Relaxed structures from a DFT study of Co on Ru's site at the prismatic ⟨a⟩ edge dislocation in Ru (P63/mmc)

They can include metastable forms and reference structures, such as a clean host or a free molecule. Learned potentials proposed many of the starting structures, and made any amorphous part.

The defect in the dipole's cell (CoRu647), relaxed in PBEsol with the first 430 atoms held:
648
Lattice="36.5623 0 0 1.2785 27.9945 0 0 0 8.4954" pbc="T T T"
Ru 24.765 1.202 0.001
Ru 27.54 1.221 0.001
Ru 21.99 1.262 0.001
Ru 30.333 1.317 0.001
Ru 19.19 1.385 0.001
Ru 33.139 1.44 0.001
Ru 16.396 1.511 0.001
Ru 13.59 1.647 0.001
Ru 35.95 1.571 0.001
Ru 10.767 1.772 0.001
Ru 26.142 3.534 0.001
Ru 20.654 3.629 0.001
Ru 23.401 3.554 0.001
Ru 28.887 3.576 0.001
Ru 17.89 3.741 0.001
Ru 31.65 3.666 0.001
Ru 34.426 3.784 0.001
Ru 0.657 3.914 0.001
Ru 15.121 3.865 0.001
Ru 12.313 3.998 0.001
Ru 3.474 4.056 0.001
Ru 9.509 4.143 0.001
Ru 6.395 4.243 0.001
Ru 22.066 5.915 0.001
Ru 24.777 5.869 0.001
Ru 27.488 5.876 0.001
Ru 30.207 5.932 0.001
Ru 19.352 6 0.001
Ru 32.933 6.026 0.001
Ru 16.627 6.112 0.001
Ru 35.669 6.143 0.001
Ru 13.882 6.231 0.001
Ru 1.887 6.271 0.001
Ru 4.671 6.44 0
Ru 8.126 6.424 0.002
Ru 11.076 6.373 0.001
Ru 23.445 8.224 0.001
Ru 26.122 8.202 0.002
Ru 28.802 8.229 0.001
Ru 20.774 8.295 0.001
Ru 31.477 8.304 0.001
Ru 18.115 8.397 0.001
Ru 34.137 8.417 0.001
Ru 15.479 8.521 0.001
Ru 36.764 8.554 0.001
Ru 2.775 8.739 0.001
Ru 12.884 8.674 0.001
Ru 5.314 8.927 0
Ru 10.343 8.872 0.001
Ru 7.816 8.973 0
Ru 24.787 10.545 0.002
Ru 27.44 10.544 0.001
Ru 22.142 10.601 0.001
Ru 30.089 10.6 0.002
Ru 19.509 10.702 0.001
Ru 32.725 10.705 0.001
Ru 16.89 10.828 0.001
Ru 35.343 10.842 0.001
Ru 1.378 11.002 0.001
Ru 14.286 10.968 0.001
Ru 11.699 11.111 0
Ru 23.478 12.915 0.002
Ru 26.106 12.871 0.002
Ru 28.738 12.902 0.002
Ru 20.863 13.015 0.002
Ru 31.356 13.002 0.001
Ru 18.256 13.143 0.001
Ru 33.964 13.14 0.001
Ru 15.657 13.281 0.001
Ru 24.801 15.219 0.002
Ru 27.408 15.195 0.002
Ru 22.201 15.318 0.001
Ru 30.01 15.296 0.002
Ru 32.605 15.429 0.001
Ru 19.609 15.453 0.001
Ru 17.01 15.596 0.001
Ru 26.113 17.502 0.002
Ru 23.556 17.621 0.002
Ru 28.656 17.57 0.002
Ru 31.23 17.734 0.002
Ru 20.979 17.776 0.001
Ru 18.384 17.911 0.001
Ru 24.909 19.923 0.001
Ru 22.401 20.035 0.002
Ru 27.337 19.977 0.003
Ru 29.827 19.96 0.001
Ru 19.825 20.2 0.001
Ru 32.367 20.16 0.001
Ru 17.189 20.329 0.001
Ru 24.338 22.386 0.001
Ru 27.632 22.355 0.001
Ru 30.596 22.431 0.001
Ru 21.509 22.469 0.001
Ru 18.721 22.591 0.001
Ru 26.011 24.479 0.002
Ru 28.972 24.601 0.001
Ru 23.066 24.681 0.001
Ru 20.261 24.809 0.001
Ru 31.834 24.757 0.001
Ru 17.467 24.945 0.001
Ru 24.633 26.893 0.001
Ru 27.444 26.863 0.001
Ru 21.782 27.03 0.001
Ru 30.282 26.962 0.001
Ru 33.114 27.098 0.001
Ru 18.981 27.157 0.001
Ru 16.175 27.292 0.001
Ru 26.152 0.435 2.125
Ru 23.372 0.461 2.125
Ru 28.958 0.516 2.125
Ru 20.559 0.578 2.125
Ru 31.766 0.639 2.125
Ru 17.763 0.703 2.125
Ru 14.957 0.839 2.125
Ru 34.579 0.771 2.125
Ru 12.157 0.965 2.125
Ru 22.014 2.82 2.125
Ru 24.768 2.768 2.125
Ru 27.522 2.782 2.125
Ru 19.245 2.928 2.125
Ru 30.288 2.863 2.125
Ru 16.472 3.05 2.125
Ru 33.07 2.978 2.125
Ru 35.86 3.106 2.125
Ru 2.108 3.243 2.125
Ru 13.678 3.187 2.125
Ru 10.872 3.315 2.124
Ru 4.968 3.399 2.125
Ru 7.934 3.515 2.124
Ru 23.413 5.112 2.125
Ru 26.134 5.093 2.125
Ru 28.861 5.13 2.125
Ru 20.689 5.183 2.125
Ru 31.595 5.213 2.125
Ru 17.957 5.288 2.125
Ru 34.339 5.323 2.125
Ru 0.541 5.446 2.125
Ru 15.217 5.404 2.125
Ru 12.43 5.527 2.125
Ru 3.346 5.568 2.125
Ru 6.318 5.638 2.125
Ru 9.603 5.611 2.124
Ru 24.779 7.427 2.125
Ru 27.469 7.432 2.125
Ru 22.092 7.472 2.125
Ru 30.161 7.484 2.125
Ru 19.414 7.556 2.125
Ru 32.845 7.577 2.125
Ru 16.748 7.666 2.125
Ru 35.508 7.695 2.125
Ru 1.57 7.84 2.125
Ru 14.112 7.795 2.125
Ru 4.108 8.04 2.125
Ru 6.596 8.019 2.122
Ru 11.534 7.96 2.124
Ru 9.025 8.075 2.125
Ru 23.453 9.779 2.125
Ru 26.115 9.755 2.125
Ru 28.778 9.782 2.125
Ru 20.803 9.855 2.125
Ru 31.433 9.858 2.125
Ru 18.169 9.961 2.125
Ru 34.069 9.974 2.125
Ru 15.552 10.085 2.125
Ru 36.681 10.11 2.125
Ru 12.957 10.219 2.124
Ru 2.706 10.267 2.124
Ru 10.38 10.374 2.124
Ru 24.786 12.099 2.125
Ru 27.429 12.095 2.126
Ru 22.152 12.162 2.125
Ru 30.068 12.155 2.125
Ru 19.533 12.269 2.125
Ru 32.691 12.267 2.125
Ru 16.926 12.399 2.125
Ru 35.298 12.409 2.125
Ru 14.328 12.541 2.125
Ru 26.103 14.41 2.126
Ru 28.726 14.444 2.126
Ru 23.483 14.462 2.125
Ru 20.877 14.573 2.125
Ru 31.336 14.554 2.125
Ru 18.28 14.714 2.125
Ru 33.936 14.703 2.125
Ru 15.679 14.852 2.125
Ru 27.396 16.73 2.126
Ru 24.816 16.764 2.125
Ru 29.973 16.85 2.126
Ru 22.238 16.884 2.125
Ru 19.65 17.027 2.125
Ru 32.559 16.998 2.125
Ru 17.046 17.167 2.125
Ru 26.119 19.024 2.126
Ru 23.592 19.123 2.125
Ru 28.622 19.073 2.126
Ru 21.052 19.321 2.125
Ru 31.161 19.262 2.125
Ru 18.457 19.474 2.125
Ru 22.864 21.622 2.125
Ru 25.816 21.575 2.124
Ru 29.276 21.558 2.126
Ru 32.054 21.729 2.125
Ru 20.056 21.765 2.125
Ru 17.312 21.883 2.125
Ru 27.551 23.753 2.124
Ru 24.431 23.853 2.125
Ru 30.466 23.945 2.125
Ru 21.627 23.997 2.125
Ru 18.818 24.131 2.125
Ru 26.044 26.086 2.125
Ru 23.173 26.223 2.125
Ru 28.871 26.155 2.125
Ru 20.35 26.348 2.125
Ru 31.738 26.294 2.125
Ru 17.544 26.485 2.125
Ru 24.765 1.202 4.249
Ru 27.54 1.221 4.249
Ru 21.99 1.262 4.249
Ru 30.333 1.317 4.249
Ru 19.19 1.385 4.249
Ru 33.139 1.44 4.249
Ru 16.396 1.511 4.249
Ru 13.59 1.647 4.249
Ru 35.95 1.571 4.249
Ru 10.767 1.772 4.249
Ru 26.142 3.534 4.249
Ru 20.654 3.629 4.249
Ru 23.401 3.554 4.249
Ru 28.887 3.576 4.249
Ru 17.89 3.741 4.249
Ru 31.65 3.666 4.249
Ru 34.426 3.784 4.249
Ru 0.657 3.914 4.249
Ru 15.121 3.864 4.249
Ru 12.313 3.998 4.249
Ru 3.474 4.056 4.248
Ru 9.509 4.143 4.249
Ru 6.395 4.243 4.249
Ru 22.066 5.915 4.249
Ru 24.777 5.869 4.249
Ru 27.488 5.876 4.249
Ru 30.207 5.932 4.249
Ru 19.352 6 4.249
Ru 32.933 6.026 4.249
Ru 16.627 6.112 4.249
Ru 35.669 6.143 4.249
Ru 13.882 6.231 4.248
Ru 1.887 6.271 4.248
Ru 4.671 6.439 4.248
Ru 8.126 6.424 4.25
Ru 11.076 6.373 4.249
Ru 23.445 8.224 4.249
Ru 26.122 8.202 4.249
Ru 28.802 8.229 4.249
Ru 20.774 8.295 4.249
Ru 31.477 8.304 4.249
Ru 18.115 8.397 4.249
Ru 34.137 8.417 4.249
Ru 15.479 8.521 4.249
Ru 36.764 8.554 4.249
Ru 2.775 8.739 4.248
Ru 12.884 8.674 4.248
Ru 5.314 8.927 4.248
Ru 10.343 8.872 4.249
Ru 7.816 8.973 4.247
Ru 24.787 10.545 4.249
Ru 27.44 10.544 4.249
Ru 22.142 10.601 4.249
Ru 30.089 10.6 4.249
Ru 19.509 10.702 4.249
Ru 32.725 10.705 4.249
Ru 16.89 10.828 4.249
Ru 35.343 10.842 4.249
Ru 1.378 11.002 4.248
Ru 14.286 10.968 4.249
Ru 11.699 11.111 4.248
Ru 23.478 12.915 4.249
Ru 26.106 12.871 4.249
Ru 28.738 12.902 4.249
Ru 20.863 13.015 4.249
Ru 31.356 13.002 4.249
Ru 18.256 13.143 4.249
Ru 33.964 13.14 4.249
Ru 15.657 13.281 4.249
Ru 24.801 15.219 4.25
Ru 27.408 15.195 4.249
Ru 22.201 15.318 4.249
Ru 30.01 15.296 4.249
Ru 32.605 15.429 4.249
Ru 19.609 15.453 4.249
Ru 17.01 15.596 4.249
Ru 26.113 17.502 4.25
Ru 23.556 17.621 4.249
Ru 28.656 17.57 4.25
Ru 31.23 17.734 4.249
Ru 20.979 17.776 4.249
Ru 18.384 17.911 4.249
Ru 24.909 19.923 4.249
Ru 22.401 20.035 4.249
Ru 29.827 19.96 4.249
Ru 19.825 20.2 4.249
Ru 32.367 20.16 4.249
Ru 17.189 20.329 4.249
Ru 24.338 22.386 4.249
Ru 27.632 22.355 4.248
Ru 30.596 22.431 4.249
Ru 21.509 22.469 4.249
Ru 18.721 22.591 4.249
Ru 26.011 24.479 4.25
Ru 28.972 24.601 4.249
Ru 23.066 24.681 4.249
Ru 20.261 24.809 4.249
Ru 31.834 24.757 4.249
Ru 17.467 24.945 4.249
Ru 24.633 26.893 4.249
Ru 27.444 26.863 4.249
Ru 21.782 27.03 4.249
Ru 30.282 26.962 4.249
Ru 33.114 27.098 4.249
Ru 18.981 27.157 4.249
Ru 16.175 27.292 4.249
Ru 27.337 19.977 4.251
Ru 26.152 0.435 6.373
Ru 23.372 0.461 6.373
Ru 28.958 0.516 6.373
Ru 20.559 0.578 6.373
Ru 31.766 0.639 6.373
Ru 17.763 0.703 6.373
Ru 14.957 0.839 6.372
Ru 34.579 0.771 6.373
Ru 12.157 0.965 6.373
Ru 22.014 2.82 6.373
Ru 24.768 2.768 6.373
Ru 27.522 2.782 6.373
Ru 19.245 2.928 6.373
Ru 30.288 2.863 6.373
Ru 16.472 3.05 6.373
Ru 33.07 2.978 6.373
Ru 35.86 3.106 6.372
Ru 2.108 3.243 6.372
Ru 13.678 3.187 6.373
Ru 10.872 3.315 6.372
Ru 4.968 3.399 6.372
Ru 7.934 3.515 6.372
Ru 23.413 5.112 6.373
Ru 26.134 5.093 6.373
Ru 28.861 5.13 6.373
Ru 20.689 5.183 6.373
Ru 31.595 5.213 6.373
Ru 17.957 5.288 6.373
Ru 34.339 5.323 6.372
Ru 0.541 5.446 6.372
Ru 15.217 5.404 6.373
Ru 12.43 5.527 6.373
Ru 3.346 5.568 6.373
Ru 6.318 5.638 6.373
Ru 9.602 5.611 6.372
Ru 24.779 7.427 6.373
Ru 27.469 7.432 6.373
Ru 22.092 7.472 6.373
Ru 30.161 7.484 6.373
Ru 19.414 7.556 6.373
Ru 32.845 7.577 6.372
Ru 16.748 7.666 6.373
Ru 35.508 7.695 6.373
Ru 1.57 7.84 6.373
Ru 14.112 7.795 6.372
Ru 4.108 8.04 6.372
Ru 6.596 8.019 6.37
Ru 11.534 7.96 6.372
Ru 9.025 8.075 6.372
Ru 23.453 9.779 6.373
Ru 26.115 9.755 6.373
Ru 28.778 9.782 6.373
Ru 20.803 9.855 6.373
Ru 31.433 9.858 6.373
Ru 18.169 9.961 6.373
Ru 34.069 9.974 6.373
Ru 15.552 10.085 6.372
Ru 36.681 10.11 6.372
Ru 12.957 10.219 6.372
Ru 2.706 10.267 6.372
Ru 10.38 10.374 6.372
Ru 24.786 12.099 6.373
Ru 27.429 12.095 6.373
Ru 22.152 12.162 6.373
Ru 30.068 12.155 6.373
Ru 19.533 12.269 6.373
Ru 32.691 12.267 6.373
Ru 16.926 12.399 6.372
Ru 35.298 12.409 6.372
Ru 14.328 12.541 6.372
Ru 26.103 14.41 6.373
Ru 28.726 14.444 6.373
Ru 23.483 14.462 6.373
Ru 20.877 14.573 6.373
Ru 31.336 14.554 6.373
Ru 18.28 14.714 6.372
Ru 33.936 14.703 6.373
Ru 15.679 14.852 6.372
Ru 27.396 16.73 6.373
Ru 24.816 16.764 6.373
Ru 29.973 16.85 6.373
Ru 22.238 16.884 6.373
Ru 19.65 17.027 6.373
Ru 32.559 16.998 6.373
Ru 17.046 17.167 6.372
Ru 26.119 19.024 6.374
Ru 23.592 19.123 6.373
Ru 28.622 19.073 6.373
Ru 21.052 19.321 6.373
Ru 31.161 19.262 6.373
Ru 18.457 19.474 6.373
Ru 22.864 21.622 6.372
Ru 25.816 21.575 6.371
Ru 29.276 21.558 6.373
Ru 32.054 21.729 6.372
Ru 20.056 21.765 6.373
Ru 17.312 21.883 6.372
Ru 27.551 23.753 6.372
Ru 24.431 23.853 6.372
Ru 30.466 23.945 6.373
Ru 21.627 23.997 6.372
Ru 18.818 24.131 6.372
Ru 26.044 26.086 6.373
Ru 23.173 26.223 6.373
Ru 28.871 26.155 6.373
Ru 20.35 26.348 6.372
Ru 31.738 26.294 6.373
Ru 17.544 26.485 6.372
Ru 2.204 1.705 0.001
Ru 5.069 1.843 0.001
Ru 7.897 1.908 0.001
Ru 3.964 11.151 0
Ru 9.12 11.233 0
Ru 6.54 11.269 0
Ru 36.563 13.297 0.001
Ru 2.6 13.447 0.001
Ru 13.059 13.423 0.001
Ru 10.453 13.535 0.001
Ru 5.21 13.556 0
Ru 7.834 13.589 0
Ru 35.201 15.591 0.001
Ru 1.247 15.732 0.001
Ru 14.403 15.726 0.001
Ru 3.87 15.847 0.001
Ru 11.783 15.834 0
Ru 6.507 15.905 0
Ru 9.149 15.901 0.001
Ru 33.818 17.89 0.001
Ru 15.767 18.034 0.001
Ru 36.431 18.026 0.001
Ru 2.506 18.141 0.001
Ru 13.132 18.142 0.001
Ru 5.158 18.225 0
Ru 10.482 18.218 0.001
Ru 7.823 18.251 0.001
Ru 34.993 20.304 0.001
Ru 1.097 20.422 0.001
Ru 14.522 20.439 0.001
Ru 3.784 20.508 0.001
Ru 11.841 20.523 0.001
Ru 6.468 20.566 0
Ru 9.151 20.564 0
Ru 33.4 22.553 0.001
Ru 15.98 22.707 0.001
Ru 36.163 22.676 0.001
Ru 2.346 22.784 0.001
Ru 13.248 22.812 0.001
Ru 5.087 22.864 0
Ru 7.794 22.9 0
Ru 10.522 22.882 0.001
Ru 34.643 24.893 0.001
Ru 37.433 25.02 0.001
Ru 3.654 25.132 0.001
Ru 14.693 25.066 0.001
Ru 6.417 25.213 0.001
Ru 9.167 25.224 0.001
Ru 11.923 25.175 0.001
Ru 35.925 27.228 0.001
Ru 2.175 27.359 0.001
Ru 13.378 27.417 0.001
Ru 4.981 27.481 0.001
Ru 10.566 27.532 0.001
Ru 7.787 27.56 0.001
Ru 0.828 0.901 2.125
Ru 3.658 1.035 2.125
Ru 6.497 1.132 2.125
Ru 9.307 1.101 2.125
Ru 5.28 10.431 2.124
Ru 7.822 10.496 2.124
Ru 1.331 12.571 2.125
Ru 3.927 12.705 2.125
Ru 11.735 12.678 2.124
Ru 6.529 12.805 2.124
Ru 9.135 12.778 2.124
Ru 36.535 14.86 2.125
Ru 2.583 15 2.125
Ru 13.072 14.981 2.124
Ru 5.199 15.098 2.123
Ru 7.829 15.128 2.123
Ru 10.455 15.084 2.125
Ru 35.157 17.158 2.125
Ru 1.212 17.295 2.124
Ru 14.427 17.294 2.125
Ru 3.85 17.402 2.126
Ru 11.794 17.395 2.124
Ru 6.497 17.455 2.122
Ru 9.147 17.455 2.126
Ru 33.736 19.445 2.125
Ru 15.821 19.598 2.125
Ru 36.367 19.584 2.126
Ru 2.466 19.694 2.126
Ru 13.158 19.702 2.126
Ru 5.155 19.78 2.136
Ru 7.796 19.806 2.135
Ru 10.487 19.772 2.126
Ru 34.834 21.856 2.125
Ru 1.009 21.972 2.124
Ru 14.585 21.995 2.125
Ru 3.733 22.064 2.122
Ru 6.45 22.097 2.135
Ru 9.159 22.126 2.122
Ru 11.869 22.08 2.123
Ru 33.284 24.085 2.125
Ru 36.077 24.214 2.125
Ru 2.291 24.33 2.124
Ru 16.048 24.254 2.125
Ru 5.054 24.417 2.126
Ru 10.535 24.44 2.124
Ru 13.283 24.365 2.124
Ru 7.794 24.458 2.126
Ru 34.553 26.428 2.125
Ru 14.748 26.61 2.125
Ru 37.364 26.558 2.125
Ru 3.608 26.677 2.126
Ru 11.948 26.732 2.125
Ru 6.399 26.775 2.124
Ru 9.172 26.789 2.126
Ru 2.204 1.704 4.249
Ru 5.069 1.842 4.248
Ru 7.897 1.908 4.248
Ru 3.964 11.151 4.248
Ru 9.12 11.233 4.248
Ru 6.54 11.269 4.248
Ru 36.563 13.298 4.248
Ru 2.6 13.446 4.248
Ru 13.059 13.423 4.248
Ru 10.453 13.535 4.248
Ru 5.21 13.558 4.248
Ru 7.834 13.591 4.248
Ru 35.201 15.591 4.249
Ru 1.248 15.734 4.248
Ru 14.402 15.727 4.248
Ru 11.782 15.836 4.248
Ru 3.876 15.855 4.248
Ru 6.507 15.904 4.248
Ru 9.144 15.909 4.248
Ru 33.818 17.89 4.249
Ru 15.767 18.034 4.249
Ru 36.433 18.026 4.249
Ru 2.506 18.141 4.248
Ru 13.131 18.141 4.248
Ru 5.167 18.233 4.248
Ru 10.482 18.217 4.248
Ru 7.813 18.259 4.248
Ru 34.993 20.304 4.249
Ru 1.106 20.423 4.249
Ru 14.523 20.439 4.248
Ru 3.796 20.513 4.248
Ru 11.83 20.525 4.248
Co 6.468 20.563 4.247
Ru 9.138 20.569 4.248
Ru 33.4 22.553 4.249
Ru 15.98 22.707 4.249
Ru 36.165 22.675 4.249
Ru 2.345 22.784 4.248
Ru 5.089 22.849 4.248
Ru 13.247 22.811 4.248
Ru 7.793 22.885 4.248
Ru 10.523 22.882 4.248
Ru 34.644 24.893 4.249
Ru 37.434 25.02 4.249
Ru 3.659 25.123 4.248
Ru 14.692 25.066 4.249
Ru 6.417 25.212 4.248
Ru 9.163 25.215 4.248
Ru 11.922 25.174 4.248
Ru 35.925 27.228 4.249
Ru 2.175 27.358 4.249
Ru 13.378 27.417 4.249
Ru 4.983 27.479 4.248
Ru 10.567 27.532 4.248
Ru 7.785 27.558 4.248
Ru 0.828 0.901 6.372
Ru 3.659 1.035 6.372
Ru 6.497 1.132 6.372
Ru 9.307 1.101 6.372
Ru 5.28 10.431 6.371
Ru 7.822 10.496 6.371
Ru 1.331 12.571 6.372
Ru 3.927 12.705 6.372
Ru 11.735 12.678 6.372
Ru 6.529 12.805 6.372
Ru 9.135 12.778 6.371
Ru 36.535 14.86 6.372
Ru 2.583 15 6.371
Ru 13.072 14.981 6.372
Ru 5.199 15.098 6.373
Ru 7.83 15.128 6.373
Ru 10.455 15.084 6.371
Ru 35.157 17.158 6.373
Ru 1.212 17.295 6.372
Ru 14.427 17.294 6.372
Ru 3.85 17.402 6.371
Ru 11.794 17.395 6.372
Ru 6.497 17.455 6.374
Ru 9.147 17.455 6.371
Ru 33.736 19.445 6.373
Ru 15.821 19.598 6.372
Ru 36.367 19.584 6.372
Ru 2.466 19.694 6.371
Ru 13.158 19.702 6.371
Ru 5.155 19.78 6.361
Ru 7.796 19.806 6.36
Ru 10.487 19.772 6.371
Ru 34.834 21.856 6.372
Ru 1.009 21.972 6.373
Ru 14.584 21.995 6.372
Ru 3.733 22.064 6.374
Ru 6.45 22.097 6.36
Ru 9.159 22.125 6.374
Ru 11.87 22.08 6.373
Ru 33.284 24.085 6.373
Ru 36.077 24.214 6.373
Ru 2.291 24.33 6.373
Ru 16.048 24.254 6.372
Ru 5.054 24.417 6.37
Ru 10.535 24.44 6.373
Ru 13.283 24.365 6.372
Ru 7.794 24.458 6.371
Ru 34.554 26.428 6.373
Ru 14.748 26.61 6.372
Ru 37.364 26.558 6.372
Ru 3.608 26.677 6.371
Ru 11.948 26.732 6.372
Ru 6.399 26.775 6.372
Ru 9.172 26.789 6.371

The defect in the perfect supercell (CoRu255), relaxed in PBEsol with the first 38 atoms held:
256
Lattice="21.528 0 0 10.764 18.6438 0 0 0 8.4954" pbc="T T T"
Ru 10.762 1.553 0
Ru 10.762 6.214 0
Ru 9.417 8.544 0
Ru 12.108 8.544 0
Ru 16.144 10.874 0
Ru 26.908 10.874 0
Ru 20.181 13.205 0
Ru 22.872 13.205 0
Ru 21.526 15.535 0
Ru 10.766 3.108 2.124
Ru 10.766 7.769 2.124
Ru 6.729 10.1 2.124
Ru 14.802 10.1 2.124
Ru 18.839 12.43 2.124
Ru 21.53 12.43 2.124
Ru 24.221 12.43 2.124
Ru 20.184 14.761 2.124
Ru 22.875 14.761 2.124
Ru 21.53 17.091 2.124
Ru 10.762 1.553 4.248
Ru 10.762 6.214 4.248
Ru 9.417 8.544 4.248
Ru 12.108 8.544 4.248
Ru 16.144 10.874 4.248
Ru 26.908 10.874 4.248
Ru 20.181 13.205 4.248
Ru 22.872 13.205 4.248
Ru 21.526 15.535 4.248
Ru 10.766 3.108 6.372
Ru 10.766 7.769 6.372
Ru 6.729 10.1 6.372
Ru 14.802 10.1 6.372
Ru 18.839 12.43 6.372
Ru 21.53 12.43 6.372
Ru 24.221 12.43 6.372
Ru 20.184 14.761 6.372
Ru 22.875 14.761 6.372
Ru 21.53 17.091 6.372
Ru 2.669 1.552 0.001
Ru 5.366 1.554 0
Ru 8.07 1.552 0
Ru 13.454 1.552 0
Ru 16.158 1.554 0
Ru 18.855 1.552 0
Co 21.526 1.553 0
Ru 4.032 3.882 0
Ru 6.723 3.881 0
Ru 9.415 3.883 0
Ru 12.109 3.883 0
Ru 14.801 3.881 0
Ru 17.492 3.881 0
Ru 20.191 3.864 -0.001
Ru 22.861 3.866 0.001
Ru 5.377 6.212 0
Ru 8.07 6.213 0
Ru 13.454 6.213 0
Ru 16.146 6.212 0
Ru 18.841 6.201 0
Ru 21.526 6.211 0
Ru 24.211 6.2 0
Ru 6.724 8.543 0
Ru 14.8 8.543 0
Ru 17.49 8.543 0
Ru 20.181 8.541 0
Ru 22.87 8.54 0
Ru 25.562 8.543 0
Ru 8.071 10.876 0
Ru 10.762 10.876 0
Ru 13.453 10.876 0
Ru 18.835 10.873 0
Ru 21.526 10.873 0
Ru 24.217 10.873 0
Ru 9.416 13.208 0
Ru 12.108 13.208 0
Ru 14.798 13.206 0
Ru 17.489 13.206 0
Ru 25.563 13.206 0
Ru 28.254 13.206 0
Ru 10.762 15.538 0
Ru 13.445 15.547 0
Ru 16.142 15.538 0
Ru 18.833 15.536 0
Ru 24.218 15.536 0
Ru 26.91 15.538 0
Ru 29.607 15.547 0
Ru 12.097 17.884 -0.001
Ru 14.797 17.867 0
Ru 17.486 17.867 0
Ru 20.179 17.866 0
Ru 22.872 17.866 0
Ru 25.566 17.866 0
Ru 28.255 17.866 0
Ru 30.954 17.883 0.001
Ru 1.329 0.789 2.113
Ru 4.034 0.778 2.123
Ru 6.725 0.78 2.123
Ru 9.42 0.778 2.124
Ru 12.112 0.778 2.124
Ru 14.807 0.779 2.123
Ru 17.498 0.778 2.123
Ru 20.203 0.789 2.113
Ru 2.691 3.107 2.126
Ru 5.381 3.108 2.125
Ru 8.074 3.108 2.124
Ru 13.458 3.108 2.124
Ru 16.151 3.108 2.125
Ru 18.841 3.108 2.127
Ru 21.53 3.087 2.112
Ru 4.037 5.437 2.125
Ru 6.728 5.438 2.124
Ru 9.42 5.439 2.124
Ru 12.112 5.439 2.124
Ru 14.804 5.438 2.124
Ru 17.495 5.437 2.125
Ru 20.187 5.434 2.123
Ru 22.873 5.435 2.123
Ru 5.383 7.768 2.124
Ru 8.075 7.769 2.124
Ru 13.458 7.769 2.124
Ru 16.149 7.769 2.124
Ru 18.84 7.765 2.123
Ru 21.53 7.768 2.124
Ru 24.22 7.764 2.123
Ru 9.421 10.1 2.124
Ru 12.111 10.1 2.124
Ru 17.494 10.099 2.124
Ru 20.184 10.098 2.124
Ru 22.876 10.098 2.124
Ru 25.566 10.099 2.124
Ru 8.075 12.432 2.124
Ru 10.766 12.432 2.124
Ru 13.457 12.431 2.124
Ru 16.147 12.431 2.124
Ru 26.912 12.431 2.124
Ru 9.421 14.763 2.125
Ru 12.11 14.763 2.125
Ru 14.799 14.764 2.123
Ru 17.492 14.761 2.124
Ru 25.568 14.761 2.124
Ru 28.261 14.764 2.123
Ru 10.766 17.093 2.127
Ru 13.454 17.096 2.123
Ru 16.147 17.092 2.124
Ru 18.838 17.092 2.124
Ru 24.222 17.092 2.124
Ru 26.913 17.092 2.125
Ru 29.605 17.095 2.123
Ru 2.682 1.547 4.248
Ru 18.842 1.547 4.247
Ru 5.375 1.552 4.248
Ru 8.07 1.552 4.248
Ru 13.454 1.552 4.248
Ru 16.148 1.552 4.248
Ru 21.526 1.552 4.248
Ru 4.032 3.881 4.248
Ru 6.725 3.882 4.248
Ru 9.416 3.883 4.248
Ru 12.108 3.883 4.248
Ru 14.8 3.882 4.248
Ru 17.492 3.881 4.248
Ru 20.189 3.879 4.247
Ru 22.864 3.88 4.249
Ru 5.379 6.213 4.248
Ru 8.07 6.213 4.248
Ru 13.454 6.213 4.248
Ru 16.145 6.213 4.248
Ru 18.838 6.21 4.248
Ru 21.526 6.212 4.248
Ru 24.215 6.21 4.248
Ru 6.725 8.543 4.248
Ru 14.799 8.543 4.248
Ru 17.49 8.543 4.248
Ru 20.18 8.543 4.248
Ru 22.872 8.542 4.248
Ru 25.562 8.543 4.248
Ru 8.071 10.875 4.248
Ru 10.762 10.875 4.248
Ru 13.453 10.875 4.248
Ru 18.835 10.874 4.248
Ru 21.526 10.873 4.248
Ru 24.217 10.874 4.248
Ru 9.416 13.206 4.248
Ru 12.107 13.206 4.248
Ru 14.798 13.206 4.248
Ru 17.489 13.205 4.248
Ru 25.563 13.205 4.248
Ru 28.254 13.206 4.248
Ru 10.762 15.539 4.248
Ru 13.451 15.54 4.248
Ru 16.143 15.536 4.248
Ru 18.834 15.536 4.248
Ru 24.218 15.536 4.248
Ru 26.909 15.536 4.248
Ru 29.601 15.539 4.248
Ru 12.108 17.875 4.248
Ru 14.797 17.867 4.248
Ru 17.488 17.867 4.248
Ru 20.18 17.866 4.248
Ru 22.872 17.866 4.248
Ru 25.563 17.867 4.248
Ru 28.255 17.867 4.248
Ru 30.943 17.875 4.248
Ru 1.329 0.789 6.383
Ru 4.034 0.778 6.373
Ru 6.725 0.779 6.373
Ru 9.42 0.778 6.372
Ru 12.112 0.778 6.372
Ru 14.807 0.779 6.373
Ru 17.498 0.778 6.373
Ru 20.203 0.789 6.384
Ru 2.691 3.107 6.37
Ru 5.381 3.108 6.371
Ru 8.074 3.108 6.372
Ru 13.458 3.108 6.372
Ru 16.151 3.108 6.371
Ru 18.841 3.107 6.37
Ru 21.53 3.087 6.382
Ru 4.037 5.437 6.371
Ru 6.728 5.438 6.372
Ru 9.42 5.439 6.372
Ru 12.112 5.439 6.372
Ru 14.804 5.438 6.372
Ru 17.495 5.437 6.371
Ru 20.187 5.434 6.374
Ru 22.873 5.435 6.372
Ru 5.383 7.768 6.372
Ru 8.075 7.769 6.372
Ru 13.458 7.769 6.372
Ru 16.149 7.768 6.372
Ru 18.84 7.765 6.373
Ru 21.53 7.768 6.372
Ru 24.22 7.764 6.373
Ru 9.421 10.1 6.372
Ru 12.111 10.1 6.372
Ru 17.494 10.099 6.372
Ru 20.184 10.098 6.372
Ru 22.876 10.098 6.372
Ru 25.566 10.099 6.372
Ru 8.075 12.431 6.372
Ru 10.766 12.432 6.372
Ru 13.457 12.431 6.372
Ru 16.147 12.431 6.372
Ru 26.912 12.431 6.372
Ru 9.421 14.763 6.371
Ru 12.11 14.763 6.371
Ru 14.799 14.764 6.373
Ru 17.492 14.761 6.372
Ru 25.568 14.761 6.372
Ru 28.261 14.764 6.373
Ru 10.766 17.093 6.37
Ru 13.454 17.096 6.373
Ru 16.147 17.092 6.372
Ru 18.838 17.092 6.372
Ru 24.222 17.092 6.372
Ru 26.913 17.092 6.372
Ru 29.605 17.095 6.373
